Relaxed point defects in GaIn4As5 (I-4)

Each is one defect in a periodic cell, named by the atoms that it adds and removes. Nearby atoms may have rearranged, and its site needn't be the most stable one. Unless it was free, the lattice is the bulk crystal's, which may come from another functional.

One As vacancy (As24Ga5In20, charge +3), relaxed in r2SCAN:
49
Lattice="0 9.5103 0 -9.5103 0 0 -4.7551 4.7551 15.0572" pbc="T T T"
As -0.943 7.725 1.345
As -8.553 1.798 1.352
As -4.745 9.511 1.497
As -2.952 3.911 1.571
As -6.529 5.612 1.564
In -1.134 2.48 2.699
In -8.36 7.033 2.684
Ga -4.746 4.759 3.033
In -2.816 8.571 2.997
In -6.679 10.448 2.996
As -5.668 2.936 4.396
As -3.842 6.583 4.403
As -7.675 8.603 4.627
As -1.832 10.416 4.634
In -3.83 1.924 6.03
In -5.692 7.576 6.033
Ga -9.512 9.506 5.988
In -7.247 3.617 6.332
In -2.27 5.872 6.333
As -10.36 7.712 7.452
As -4.754 9.503 7.532
As -8.66 11.291 7.46
As -2.958 3.786 7.676
As -6.552 5.702 7.672
Ga -4.753 4.751 9.105
In -8.561 6.678 9.101
In -12.331 8.568 9.057
In -6.684 10.444 9.06
In -10.459 12.329 9.104
As -3.848 6.582 10.456
As -5.666 12.437 10.455
As -9.507 4.748 10.564
As -7.698 8.613 10.637
As -11.324 10.396 10.644
In -11.443 5.723 12.047
In -5.718 7.575 12.029
Ga -9.506 9.514 12.041
In -13.303 11.455 12.027
In -7.565 13.312 12.055
As -10.397 7.701 13.444
As -8.613 11.328 13.443
As -4.748 9.513 13.511
As -6.581 5.672 13.628
As -12.431 13.361 13.618
Ga -4.749 4.763 14.969
In -8.569 6.692 15.03
In -12.336 8.566 14.983
In -6.672 10.469 14.979
In -10.443 12.346 15.017

One As vacancy (As24Ga5In20, charge -3), relaxed in r2SCAN:
49
Lattice="0 9.5103 0 -9.5103 0 0 -4.7551 4.7551 15.0572" pbc="T T T"
In -3.792 1.913 0.013
In -7.539 3.74 0.048
In -1.963 5.783 0.035
In -5.718 7.587 0.044
Ga -9.519 9.513 0.115
As -8.705 1.895 1.541
As -2.971 3.865 1.544
As -0.805 7.626 1.537
As -6.558 5.645 1.583
As -4.754 9.515 1.561
Ga -4.753 4.751 3.003
In -2.762 8.568 3.071
In -6.748 10.452 3.079
In -10.434 3.441 3.216
In -8.645 6.046 3.24
As -5.801 3.023 4.482
As -3.706 6.488 4.477
As -7.765 8.431 4.538
As -1.751 10.59 4.54
In -7.973 4.278 5.82
In -11.031 5.233 5.788
In -3.824 1.978 5.975
In -5.69 7.531 5.975
Ga -9.503 9.515 5.985
As -10.418 7.589 7.28
As -8.585 11.434 7.293
As -4.742 9.504 7.472
As -2.947 3.856 7.633
As -6.535 5.663 7.663
In -12.298 8.497 8.936
In -6.705 10.514 8.926
In -8.543 6.753 8.975
In -10.466 12.274 8.966
Ga -4.735 4.763 9.058
As -5.631 12.428 10.445
As -9.503 4.754 10.473
As -3.845 6.592 10.466
As -7.676 8.658 10.608
As -11.328 10.37 10.604
In -7.576 3.805 12.007
In -11.424 5.688 12.024
Ga -9.506 9.512 12.04
In -5.717 7.595 12.066
In -13.296 11.427 12.071
As -10.396 7.672 13.443
As -8.633 11.359 13.444
As -4.746 9.509 13.602
As -6.56 5.628 13.653
As -12.448 13.385 13.667

One As vacancy (As24Ga5In20, charge +1), relaxed in r2SCAN:
49
Lattice="0 9.5103 0 -9.5103 0 0 -4.7551 4.7551 15.0572" pbc="T T T"
In -5.677 7.508 0.024
In -7.537 3.422 0.382
As -0.951 7.661 1.439
As -4.875 9.524 1.514
As -2.989 3.844 1.572
As -6.578 5.614 1.61
In -6.925 1.353 2.641
In -8.488 6.794 2.997
In -2.896 8.626 2.986
Ga -4.764 4.827 3.066
In -1.196 3.03 3.27
As -5.658 2.966 4.386
As -3.826 6.634 4.438
As -7.664 8.847 4.425
As -9.432 4.872 4.555
As -1.803 10.403 4.619
In -5.742 7.679 5.937
In -3.833 1.951 6.008
Ga -9.435 9.536 5.993
In -7.52 3.814 6.054
In -1.926 5.767 6.053
As -10.334 7.728 7.43
As -8.601 11.352 7.446
As -4.747 9.524 7.523
As -2.925 3.866 7.594
As -6.534 5.713 7.591
Ga -4.735 4.753 9.028
In -8.499 6.695 9.048
In -12.3 8.549 8.999
In -10.48 12.323 9.037
In -6.688 10.474 9.051
As -3.834 6.58 10.427
As -9.499 4.753 10.524
As -5.594 12.413 10.477
As -11.302 10.377 10.636
As -7.668 8.609 10.674
In -11.426 5.738 12.025
In -7.567 13.266 11.996
In -5.644 7.609 12.051
Ga -9.515 9.479 12.086
In -13.274 11.306 12.116
As -10.435 7.667 13.527
As -8.577 11.307 13.46
As -6.577 5.658 13.592
As -12.377 13.325 13.611
As -4.616 9.342 13.745
Ga -4.928 13.855 14.74
In -8.564 6.605 15.049
In -6.66 10.39 15.027

One As vacancy (As24Ga5In20, charge -1), relaxed in r2SCAN:
49
Lattice="0 9.5103 0 -9.5103 0 0 -4.7551 4.7551 15.0572" pbc="T T T"
In -3.779 1.923 0.001
In -7.615 3.738 0.037
In -1.904 5.76 0.023
In -5.736 7.572 0.011
Ga -9.514 9.496 0.204
As -4.753 9.504 1.502
As -8.752 1.946 1.631
As -2.902 3.865 1.569
As -6.6 5.626 1.572
As -0.764 7.545 1.628
Ga -4.742 4.756 2.922
In -6.704 0.969 3.008
In -2.797 8.541 3.005
In -1.125 3.179 3.436
In -8.378 6.316 3.443
As -5.616 2.95 4.387
As -3.891 6.572 4.392
As -7.685 8.612 4.618
As -1.831 10.413 4.627
In -7.64 4.181 5.613
In -1.853 5.354 5.613
In -5.701 7.607 6.048
Ga -9.505 9.523 6.033
In -3.807 1.929 6.056
As -10.418 7.532 7.232
As -8.591 11.517 7.23
As -2.911 3.877 7.593
As -6.584 5.664 7.6
As -4.75 9.517 7.557
In -12.279 8.467 8.944
In -6.742 10.558 8.941
Ga -4.747 4.761 8.998
In -8.587 6.707 8.979
In -10.426 12.325 8.973
As -3.854 6.568 10.442
As -5.635 12.456 10.425
As -9.501 4.755 10.533
As -7.704 8.643 10.57
As -11.297 10.381 10.565
In -5.729 7.569 12.038
Ga -9.505 9.505 12.036
In -13.286 11.432 12.027
In -7.557 13.311 12.048
In -11.445 5.69 12.057
As -10.418 7.691 13.471
As -4.752 9.505 13.534
As -8.615 11.334 13.468
As -6.538 5.616 13.696
As -12.484 13.384 13.69

One As vacancy (As24Ga5In20, charge -2, atomic moments summing to 0.6 μB), relaxed in r2SCAN:
49
Lattice="0 9.5103 0 -9.5103 0 0 -4.7551 4.7551 15.0572" pbc="T T T"
In -3.786 1.927 0.006
In -7.579 3.752 0.044
In -1.934 5.781 0.022
In -5.731 7.579 0.03
Ga -9.528 9.525 0.162
As -4.757 9.517 1.526
As -8.728 1.94 1.598
As -2.935 3.877 1.556
As -6.587 5.641 1.587
As -0.789 7.599 1.57
Ga -4.75 4.759 2.961
In -2.783 8.564 3.029
In -6.724 10.468 3.047
In -10.541 3.321 3.35
In -8.554 6.166 3.353
As -5.691 2.983 4.438
As -3.806 6.542 4.431
As -7.731 8.508 4.564
As -1.78 10.501 4.582
In -7.789 4.193 5.717
In -11.227 5.297 5.677
In -3.805 1.942 6.018
In -5.706 7.569 6.008
Ga -9.492 9.511 6.007
As -10.409 7.546 7.246
As -8.581 11.46 7.273
As -4.743 9.502 7.515
As -2.924 3.859 7.616
As -6.553 5.658 7.631
In -12.282 8.47 8.935
In -6.716 10.528 8.943
Ga -4.737 4.761 9.03
In -8.562 6.719 8.975
In -10.438 12.298 8.973
As -5.629 12.441 10.438
As -9.5 4.752 10.507
As -3.844 6.577 10.456
As -7.692 8.643 10.587
As -11.312 10.372 10.58
In -7.563 3.803 12.031
In -11.431 5.689 12.046
In -5.722 7.585 12.047
Ga -9.505 9.508 12.035
In -13.285 11.434 12.05
As -10.41 7.687 13.459
As -8.629 11.348 13.453
As -4.75 9.512 13.564
As -6.552 5.632 13.67
As -12.469 13.392 13.684

One As vacancy (As24Ga5In20, charge -4, atomic moments summing to 0.5 μB), relaxed in r2SCAN:
49
Lattice="0 9.5103 0 -9.5103 0 0 -4.7551 4.7551 15.0572" pbc="T T T"
In -3.783 1.938 0.037
In -7.544 3.755 0.063
In -1.963 5.754 0.055
In -5.734 7.548 0.069
Ga -9.515 9.497 0.078
As -8.681 1.848 1.49
As -0.812 7.636 1.505
As -4.753 9.506 1.545
As -2.911 3.841 1.609
As -6.62 5.647 1.647
Ga -4.751 4.749 2.999
In -2.772 8.548 3.064
In -6.731 10.458 3.072
In -10.29 3.362 3.292
In -8.767 6.094 3.342
As -5.743 2.995 4.473
As -3.766 6.514 4.475
As -7.766 8.478 4.549
As -1.747 10.537 4.545
In -8.008 4.18 5.71
In -10.994 5.365 5.703
In -3.785 1.978 5.972
In -5.725 7.538 5.98
Ga -9.497 9.525 6.006
As -10.42 7.63 7.324
As -8.587 11.436 7.317
As -4.744 9.513 7.478
As -2.923 3.913 7.581
As -6.566 5.619 7.618
In -6.712 10.514 8.935
In -10.482 12.305 8.95
Ga -4.737 4.772 9.019
In -8.532 6.741 8.964
In -12.303 8.518 8.953
As -5.63 12.441 10.438
As -9.505 4.76 10.483
As -3.848 6.591 10.463
As -7.674 8.649 10.608
As -11.326 10.393 10.604
In -7.58 3.797 12.014
In -11.427 5.697 12.033
Ga -9.505 9.514 12.037
In -5.721 7.588 12.066
In -13.303 11.423 12.06
As -10.397 7.686 13.452
As -8.631 11.345 13.457
As -6.57 5.632 13.647
As -4.749 9.506 13.597
As -12.44 13.364 13.653

One Ga vacancy (As25Ga4In20, charge -3), relaxed in r2SCAN:
49
Lattice="0 9.5103 0 -9.5103 0 0 -4.7551 4.7551 15.0572" pbc="T T T"
In -7.625 3.746 0.103
In -1.881 5.765 0.093
As -0.809 7.883 1.234
As -8.703 1.65 1.266
As -4.76 9.513 1.49
As -2.934 3.821 1.58
As -6.571 5.695 1.583
In -6.766 1.027 2.902
In -10.365 2.803 2.927
In -8.661 6.728 2.907
In -2.743 8.498 2.888
Ga -4.752 4.762 2.972
As -5.637 2.935 4.409
As -3.863 6.591 4.404
As -9.505 4.769 4.499
As -7.699 8.621 4.553
As -1.815 10.403 4.554
In -3.776 1.925 5.996
In -7.567 3.805 5.996
In -1.942 5.714 5.996
In -5.741 7.582 5.99
Ga -9.515 9.512 5.978
As -10.409 7.7 7.432
As -8.611 11.325 7.427
As -4.754 9.505 7.526
As -2.938 3.858 7.617
As -6.565 5.653 7.623
Ga -4.755 4.749 9.073
In -8.556 6.694 9.053
In -12.344 8.518 9.066
In -6.683 10.49 9.059
In -10.468 12.32 9.05
As -9.51 4.75 10.54
As -3.874 6.558 10.506
As -5.642 12.451 10.499
As -7.681 8.616 10.644
As -11.338 10.393 10.641
In -7.553 3.896 12.131
In -11.466 5.606 12.131
Ga -9.512 9.507 12.078
In -5.79 7.485 12.167
In -13.243 11.511 12.157
As -10.454 7.694 13.475
As -8.568 11.321 13.472
As -4.755 9.499 13.557
As -6.404 5.545 13.81
As -12.613 13.446 13.79
In -8.502 6.645 14.958
In -10.519 12.372 14.955

One Ga vacancy (As25Ga4In20, charge -2, atomic moments summing to 0.6 μB), relaxed in r2SCAN:
49
Lattice="0 9.5103 0 -9.5103 0 0 -4.7551 4.7551 15.0572" pbc="T T T"
In -7.613 3.741 0.118
In -1.889 5.77 0.094
As -8.727 1.651 1.249
As -0.838 7.91 1.206
As -4.786 9.507 1.506
As -2.931 3.841 1.597
As -6.582 5.705 1.58
In -6.784 1.039 2.912
In -10.356 2.809 2.941
In -8.658 6.758 2.902
In -2.747 8.498 2.902
Ga -4.759 4.771 2.987
As -5.649 2.945 4.407
As -3.866 6.595 4.407
As -9.507 4.792 4.486
As -7.709 8.636 4.554
As -1.824 10.411 4.553
In -3.781 1.928 5.999
In -7.575 3.813 5.996
In -1.938 5.717 5.998
In -5.743 7.582 5.988
Ga -9.522 9.515 5.983
As -10.402 7.699 7.433
As -8.61 11.324 7.425
As -4.758 9.504 7.518
As -2.93 3.859 7.617
As -6.563 5.654 7.617
Ga -4.749 4.744 9.065
In -8.547 6.689 9.05
In -12.337 8.525 9.052
In -6.685 10.467 9.054
In -10.458 12.309 9.052
As -9.493 4.746 10.546
As -3.846 6.552 10.489
As -5.627 12.429 10.48
As -11.322 10.38 10.642
As -7.667 8.592 10.66
In -7.538 3.827 12.108
In -11.452 5.593 12.127
Ga -9.499 9.486 12.083
In -13.226 11.505 12.144
In -5.718 7.501 12.157
As -10.441 7.676 13.476
As -8.589 11.309 13.475
As -4.742 9.51 13.568
As -6.462 5.555 13.779
As -12.635 13.455 13.773
In -8.524 6.656 15.034
In -10.532 12.376 14.964

One In vacancy (As25Ga5In19, charge -3), loosely relaxed in r2SCAN:
49
Lattice="0 9.5103 0 -9.5103 0 0 -4.7551 4.7551 15.0572" pbc="T T T"
Ga -9.477 0.066 0.073
In -5.765 7.477 0.078
As -8.545 2.053 1.189
As -6.662 5.414 1.439
As -0.883 7.68 1.399
As -4.772 9.506 1.479
As -2.939 3.86 1.579
In -6.795 1.021 2.871
In -10.405 2.782 2.893
Ga -4.816 4.815 2.926
In -8.448 6.654 2.921
In -2.816 8.557 2.963
As -5.65 2.938 4.38
As -3.862 6.588 4.412
As -9.513 4.752 4.474
As -7.691 8.636 4.555
As -1.807 10.421 4.577
In -3.803 1.942 5.985
In -7.574 3.794 5.979
In -1.927 5.709 5.99
In -5.726 7.595 5.996
Ga -9.511 9.504 5.995
As -10.399 7.689 7.438
As -8.623 11.334 7.438
As -4.747 9.514 7.527
As -2.933 3.856 7.612
As -6.567 5.647 7.613
Ga -4.746 4.756 9.062
In -8.535 6.683 9.065
In -12.328 8.543 9.068
In -6.7 10.468 9.051
In -10.489 12.315 9.077
As -3.858 6.567 10.49
As -5.637 12.43 10.478
As -9.524 4.76 10.569
As -7.672 8.604 10.658
As -11.342 10.4 10.671
Ga -9.533 9.426 12.113
In -7.575 13.301 12.083
In -11.405 5.802 12.166
In -5.669 7.654 12.157
In -3.863 11.333 12.183
As -8.614 11.309 13.477
As -10.647 7.853 13.633
As -6.588 5.657 13.665
As -12.452 13.357 13.652
As -4.479 9.333 13.779
In -8.655 6.746 14.976
In -6.589 10.4 14.964

One In vacancy (As25Ga5In19, charge -2, atomic moments summing to 0.6 μB), loosely relaxed in r2SCAN:
49
Lattice="0 9.5103 0 -9.5103 0 0 -4.7551 4.7551 15.0572" pbc="T T T"
Ga -9.484 0.071 0.068
In -5.751 7.469 0.087
As -8.555 2.072 1.163
As -6.676 5.407 1.426
As -0.879 7.696 1.408
As -4.778 9.509 1.475
As -2.956 3.86 1.593
In -6.782 1.039 2.875
In -10.399 2.778 2.901
Ga -4.828 4.824 2.941
In -8.438 6.658 2.935
In -2.82 8.559 2.98
As -5.66 2.948 4.381
As -3.87 6.593 4.414
As -9.519 4.757 4.468
As -7.692 8.653 4.546
As -1.811 10.427 4.576
In -3.807 1.943 5.986
In -7.582 3.795 5.984
In -1.926 5.712 5.993
In -5.729 7.599 6.001
Ga -9.508 9.507 5.998
As -10.394 7.692 7.436
As -8.621 11.334 7.438
As -4.749 9.517 7.525
As -2.935 3.855 7.605
As -6.568 5.643 7.611
Ga -4.743 4.739 9.059
In -8.528 6.679 9.061
In -12.325 8.542 9.06
In -6.696 10.468 9.05
In -10.485 12.322 9.067
As -3.851 6.556 10.473
As -5.632 12.415 10.491
As -9.518 4.759 10.566
As -7.666 8.604 10.66
As -11.322 10.396 10.659
In -5.667 7.603 12.134
Ga -9.523 9.42 12.115
In -7.576 13.291 12.078
In -11.402 5.799 12.154
In -13.317 11.343 12.177
As -8.594 11.295 13.478
As -10.671 7.863 13.625
As -6.612 5.651 13.663
As -12.441 13.362 13.66
As -4.515 9.323 13.752
In -8.664 6.749 14.997
In -6.594 10.407 15.026

One interstitial As atom (As26Ga5In20, charge +1), loosely relaxed in r2SCAN:
51
Lattice="0 9.5103 0 -9.5103 0 0 -4.7551 4.7551 15.0572" pbc="T T T"
In -3.855 1.919 0.004
In -5.747 7.581 0.015
Ga -9.506 9.467 0.03
In -7.674 3.766 0.062
As -8.648 1.775 1.442
As -0.894 7.63 1.365
As -2.921 3.83 1.509
As -4.777 9.486 1.504
As -6.587 5.632 1.562
Ga -4.735 4.706 2.877
In -2.825 8.501 2.92
In -0.979 2.813 2.972
In -8.571 6.643 2.961
In -6.713 10.418 2.997
As -5.647 2.943 4.312
As -3.747 6.444 4.287
As -9.504 4.718 4.49
As -7.718 8.548 4.542
As -1.871 10.385 4.478
In -5.636 7.409 5.756
In -3.746 2.062 5.861
In -7.495 3.853 5.928
Ga -9.609 9.489 5.864
In -11.399 5.698 6.019
As -4.635 9.464 7.132
As -8.576 11.297 7.222
As -10.469 7.75 7.406
As -2.847 3.804 7.608
As -6.53 5.675 7.57
As -6.992 9.458 7.735
Ga -4.713 4.746 8.946
In -8.508 6.851 8.969
In -2.925 8.584 9.003
In -10.36 12.259 9.074
In -6.747 10.464 10.02
As -3.911 6.574 10.414
As -9.484 4.815 10.457
As -11.36 10.378 10.641
As -5.587 12.629 10.624
As -7.877 8.399 11.046
In -11.462 5.704 11.975
In -7.666 3.883 12.103
In -13.25 11.462 12.128
In -5.688 7.452 12.172
Ga -9.708 9.465 12.241
As -4.767 9.496 13.532
As -8.683 11.346 13.456
As -10.555 7.619 13.552
As -12.43 13.405 13.649
As -6.602 5.599 13.754
In -6.731 10.46 14.986

One interstitial As atom (As26Ga5In20, charge -1), loosely relaxed in r2SCAN:
51
Lattice="0 9.5103 0 -9.5103 0 0 -4.7551 4.7551 15.0572" pbc="T T T"
Ga -9.46 0.001 0.001
In -7.521 3.785 0.011
In -3.745 1.935 0.054
As -8.572 1.815 1.414
As -0.825 7.668 1.37
As -4.822 9.498 1.451
As -2.798 3.879 1.555
As -6.535 5.655 1.578
In -2.883 8.448 2.827
Ga -4.629 4.786 2.889
In -8.503 6.698 3.041
In -6.68 0.98 3.064
In -10.411 2.77 3.057
As -5.503 3.02 4.273
As -3.826 6.556 4.402
As -1.974 10.278 4.398
As -9.4 4.719 4.53
As -7.733 8.648 4.656
In -3.769 1.939 5.979
In -7.263 4.001 5.996
In -1.921 5.576 5.999
In -5.637 7.711 6.011
Ga -9.801 9.39 5.969
As -9.708 11.626 6.849
As -7.333 11.077 6.854
As -10.384 7.537 7.431
As -4.555 9.517 7.591
As -2.99 3.835 7.673
As -6.479 5.826 7.666
Ga -4.743 4.808 9.044
In -12.188 8.496 9.047
In -8.503 6.716 9.055
In -6.492 10.504 9.174
In -10.523 12.29 9.174
As -3.803 6.581 10.483
As -5.583 12.531 10.538
As -9.453 4.759 10.552
As -7.653 8.639 10.657
As -11.291 10.339 10.726
In -7.543 3.818 12.093
In -11.384 5.727 12.054
In -5.679 7.561 12.052
Ga -9.444 9.508 12.108
In -13.261 11.45 12.072
As -10.336 7.683 13.493
As -4.682 9.487 13.528
As -8.563 11.34 13.488
As -12.412 13.383 13.62
As -6.536 5.663 13.675
In -6.594 10.464 15.008
In -10.48 12.31 15.024

One interstitial As atom (As26Ga5In20, charge -3), loosely relaxed in r2SCAN:
51
Lattice="0 9.5103 0 -9.5103 0 0 -4.7551 4.7551 15.0572" pbc="T T T"
In -3.787 1.913 0.042
Ga -9.483 9.51 0.01
As -6.397 5.57 1.409
As -0.833 7.626 1.353
As -8.545 1.758 1.456
As -2.802 3.871 1.504
As -4.713 9.493 1.563
In -8.482 6.304 2.778
Ga -4.526 4.876 2.903
In -0.958 2.714 3.011
In -2.684 8.551 3.01
In -6.685 10.363 3.205
As -5.504 3.161 4.193
As -7.864 8.185 4.323
As -3.776 6.644 4.424
As -9.499 4.602 4.5
As -1.784 10.384 4.669
In -5.814 7.629 5.915
As -7.031 10.576 5.906
In -3.869 1.989 5.953
In -11.354 5.743 6.009
In -7.584 3.627 6.077
Ga -9.322 9.74 6.071
As -10.273 7.766 7.371
As -3.032 3.946 7.614
As -6.608 5.649 7.568
As -4.694 9.488 7.558
As -9.187 11.622 7.823
In -6.909 10.615 8.79
In -12.219 8.572 8.95
Ga -4.815 4.844 9.003
In -8.544 6.69 9.002
In -10.889 12.454 9.423
As -3.85 6.626 10.425
As -5.677 12.456 10.371
As -9.547 4.859 10.62
As -7.683 8.679 10.554
As -11.458 10.309 10.813
In -7.555 3.833 11.992
In -5.74 7.599 11.996
Ga -9.486 9.514 12.028
In -11.482 5.791 12.06
In -3.922 11.442 12.088
As -8.617 11.374 13.396
As -10.358 7.687 13.465
As -6.551 5.66 13.638
As -4.766 9.469 13.575
As -12.461 13.386 13.607
In -12.301 8.47 15.035
In -6.708 10.501 14.973
In -10.453 12.393 15.019

One interstitial As atom (As26Ga5In20, charge +2, atomic moments summing to 0.5 μB), loosely relaxed in r2SCAN:
51
Lattice="0 9.5103 0 -9.5103 0 0 -4.7551 4.7551 15.0572" pbc="T T T"
As -8.618 1.861 1.386
As -0.89 7.742 1.383
As -4.722 9.537 1.472
As -2.905 3.897 1.564
As -6.512 5.671 1.559
In -8.596 6.552 2.847
In -6.676 0.991 2.908
In -0.955 2.85 2.973
Ga -4.707 4.778 2.97
In -2.809 8.585 2.974
As -5.63 2.97 4.4
As -3.797 6.584 4.372
As -9.514 4.76 4.508
As -7.725 8.562 4.541
As -1.84 10.449 4.564
In -3.746 1.985 6.026
In -7.57 3.864 6.005
In -1.927 5.73 6.001
In -5.647 7.425 6.008
Ga -9.645 9.502 6.008
As -6.802 10.22 6.207
As -10.404 7.683 7.443
As -8.673 11.37 7.502
As -2.942 3.912 7.619
As -4.713 9.505 7.57
As -6.581 5.646 7.67
Ga -4.741 4.794 9.052
In -8.532 6.741 9.053
In -12.215 8.519 9.138
In -10.593 2.933 9.172
In -6.674 10.504 9.238
As -3.86 6.595 10.474
As -5.604 12.52 10.498
As -9.476 4.813 10.562
As -7.689 8.603 10.692
As -11.303 10.432 10.677
In -7.552 3.839 12.071
In -11.429 5.751 12.064
In -5.689 7.593 12.097
Ga -9.481 9.541 12.093
In -13.286 11.475 12.089
As -10.388 7.719 13.462
As -8.596 11.373 13.458
As -4.731 9.54 13.561
As -12.425 13.406 13.641
As -6.555 5.675 13.661
Ga -14.236 4.793 15.039
In -8.527 6.733 15.048
In -12.302 8.579 15.04
In -6.677 10.509 15.032
In -10.452 12.372 15.034

One interstitial As atom (As26Ga5In20, charge -2, atomic moments summing to 0.6 μB), loosely relaxed in r2SCAN:
51
Lattice="0 9.5103 0 -9.5103 0 0 -4.7551 4.7551 15.0572" pbc="T T T"
In -3.775 1.914 0.006
As -8.554 1.761 1.438
As -6.37 5.554 1.421
As -0.834 7.634 1.358
As -2.801 3.849 1.503
As -4.713 9.505 1.544
In -8.434 6.365 2.749
Ga -4.534 4.795 2.928
In -10.448 2.734 3.01
In -2.71 8.538 2.995
In -6.699 10.379 3.147
As -5.557 3.111 4.276
As -3.778 6.61 4.405
As -7.824 8.21 4.371
As -9.504 4.668 4.467
As -1.826 10.398 4.639
In -5.784 7.552 5.916
As -7.224 10.532 5.899
In -3.861 1.973 5.985
In -11.37 5.742 5.998
In -7.658 3.667 6.062
Ga -9.461 9.687 6.074
As -10.324 7.746 7.398
As -4.757 9.489 7.525
As -3.003 3.937 7.613
As -6.612 5.628 7.582
As -9.107 11.592 7.828
In -12.271 8.6 8.95
In -6.873 10.58 8.869
Ga -4.802 4.832 9.008
In -8.526 6.728 9.006
In -10.801 3.057 9.411
As -3.845 6.629 10.416
As -5.647 12.456 10.383
As -7.675 8.675 10.589
As -9.509 4.919 10.66
As -11.408 10.375 10.729
In -7.53 3.816 12
In -5.722 7.589 12.005
Ga -9.498 9.532 12.023
In -11.494 5.801 12.078
In -3.873 11.429 12.072
As -8.604 11.37 13.403
As -10.364 7.707 13.459
As -6.536 5.65 13.633
As -4.743 9.47 13.566
As -12.445 13.376 13.608
In -12.295 8.48 15.038
In -6.69 10.491 14.976
In -10.439 12.387 15.025
Ga -14.234 14.251 15.055

One interstitial Ga atom (As25Ga6In20, charge +3), relaxed in r2SCAN:
51
Lattice="0 9.5103 0 -9.5103 0 0 -4.7551 4.7551 15.0572" pbc="T T T"
Ga -9.499 0.017 0.039
In -3.798 1.947 0.047
In -1.924 5.722 0.047
In -5.706 7.582 0.015
In -7.571 3.821 0.056
As -8.622 1.836 1.432
As -0.883 7.712 1.415
As -4.748 9.512 1.511
As -2.933 3.865 1.609
As -6.565 5.675 1.615
In -6.681 0.976 2.984
In -0.976 2.811 3.02
Ga -4.743 4.776 2.991
In -8.549 6.716 2.998
In -2.799 8.566 2.984
As -5.657 2.97 4.413
As -3.812 6.575 4.385
As -9.542 4.787 4.483
As -7.708 8.65 4.579
As -1.823 10.388 4.628
In -5.7 7.581 5.849
In -7.642 3.781 5.924
In -3.772 2.019 5.954
In -1.947 5.708 6.006
Ga -9.481 9.54 6.009
As -10.365 7.695 7.374
As -8.622 11.365 7.429
As -2.899 3.84 7.621
As -6.52 5.684 7.631
As -4.737 9.453 7.573
Ga -4.702 4.678 9.026
In -12.156 8.594 9.04
In -6.713 10.64 9.042
In -8.668 6.658 9.063
Ga -5.755 7.668 9.071
In -10.457 12.33 9.051
As -3.895 6.611 10.42
As -5.637 12.493 10.507
As -9.533 4.742 10.579
As -7.623 8.622 10.626
As -11.305 10.444 10.669
Ga -9.547 9.571 12.125
In -13.299 11.458 12.081
In -7.582 13.327 12.09
In -11.376 5.711 12.176
In -5.718 7.585 12.259
As -10.394 7.735 13.494
As -8.581 11.343 13.491
As -4.723 9.558 13.604
As -6.593 5.622 13.708
As -12.462 13.377 13.667

One interstitial Ga atom (As25Ga6In20, charge +1), relaxed in r2SCAN:
51
Lattice="0 9.5103 0 -9.5103 0 0 -4.7551 4.7551 15.0572" pbc="T T T"
In -3.834 1.937 0.047
In -7.56 3.792 0.011
In -1.946 5.714 0.012
In -5.682 7.563 0.045
Ga -9.506 9.507 0.06
As -8.614 1.83 1.423
As -0.892 7.681 1.431
As -4.756 9.504 1.537
As -2.939 3.858 1.602
As -6.573 5.645 1.608
In -6.697 0.963 3.011
In -0.962 2.815 3.007
Ga -4.755 4.752 3.012
In -8.547 6.696 3.013
In -2.816 8.546 3.015
As -5.655 2.939 4.416
As -3.864 6.571 4.421
As -9.506 4.752 4.486
As -7.68 8.615 4.597
As -1.831 10.405 4.594
In -3.803 1.939 6.009
In -7.564 3.839 5.984
In -1.942 5.671 5.977
In -5.713 7.562 6.012
Ga -9.512 9.515 5.956
As -10.294 7.631 7.337
As -8.724 11.394 7.346
As -4.754 9.503 7.516
As -2.956 3.863 7.607
As -6.555 5.642 7.618
In -12.171 8.465 8.894
In -6.846 10.547 8.896
Ga -4.751 4.754 9.032
In -8.509 6.675 9.043
In -10.521 12.344 9.042
As -9.51 4.752 10.536
As -3.869 6.589 10.462
Ga -4.745 9.502 10.521
As -5.641 12.434 10.457
As -7.699 8.635 10.626
As -11.322 10.381 10.629
In -11.423 5.747 12.035
In -7.593 13.274 12.034
Ga -9.51 9.513 12.061
In -5.806 7.443 12.188
In -13.222 11.573 12.181
As -10.393 7.7 13.466
As -8.623 11.325 13.469
As -4.751 9.509 13.57
As -6.631 5.544 13.734
As -12.387 13.467 13.725

One interstitial In atom (As25Ga5In21, charge +3), relaxed in r2SCAN:
51
Lattice="0 9.5103 0 -9.5103 0 0 -4.7551 4.7551 15.0572" pbc="T T T"
Ga -9.499 0.017 0.039
In -1.927 5.725 0.047
In -5.708 7.583 0.03
In -3.793 1.955 0.057
In -7.58 3.813 0.06
As -8.616 1.829 1.433
As -0.883 7.712 1.415
As -4.743 9.514 1.513
As -2.929 3.87 1.613
As -6.569 5.672 1.612
In -6.675 0.968 2.981
In -0.968 2.812 3.009
Ga -4.748 4.784 2.983
In -8.546 6.721 2.993
In -2.797 8.567 2.985
As -5.653 2.969 4.393
As -3.81 6.573 4.382
As -9.543 4.79 4.47
As -7.707 8.651 4.576
As -1.808 10.393 4.613
In -5.699 7.582 5.84
In -3.74 2.063 5.916
In -7.658 3.74 5.886
In -1.94 5.712 5.998
Ga -9.482 9.539 6.005
As -10.375 7.697 7.366
As -8.638 11.363 7.426
As -4.703 9.534 7.509
As -2.89 3.855 7.616
As -6.554 5.617 7.588
Ga -4.697 4.671 9.024
In -12.156 8.594 9.037
In -6.725 10.663 9.037
In -8.707 6.646 9.063
In -5.76 7.677 9.079
In -10.465 12.329 9.052
As -3.807 6.558 10.477
As -5.629 12.492 10.512
As -9.526 4.725 10.588
As -7.698 8.65 10.671
As -11.315 10.445 10.669
In -13.297 11.459 12.086
In -7.571 13.322 12.092
In -11.339 5.688 12.211
Ga -9.589 9.589 12.163
In -5.718 7.581 12.271
As -10.395 7.732 13.517
As -8.588 11.353 13.503
As -4.726 9.559 13.607
As -6.595 5.62 13.714
As -12.458 13.365 13.682
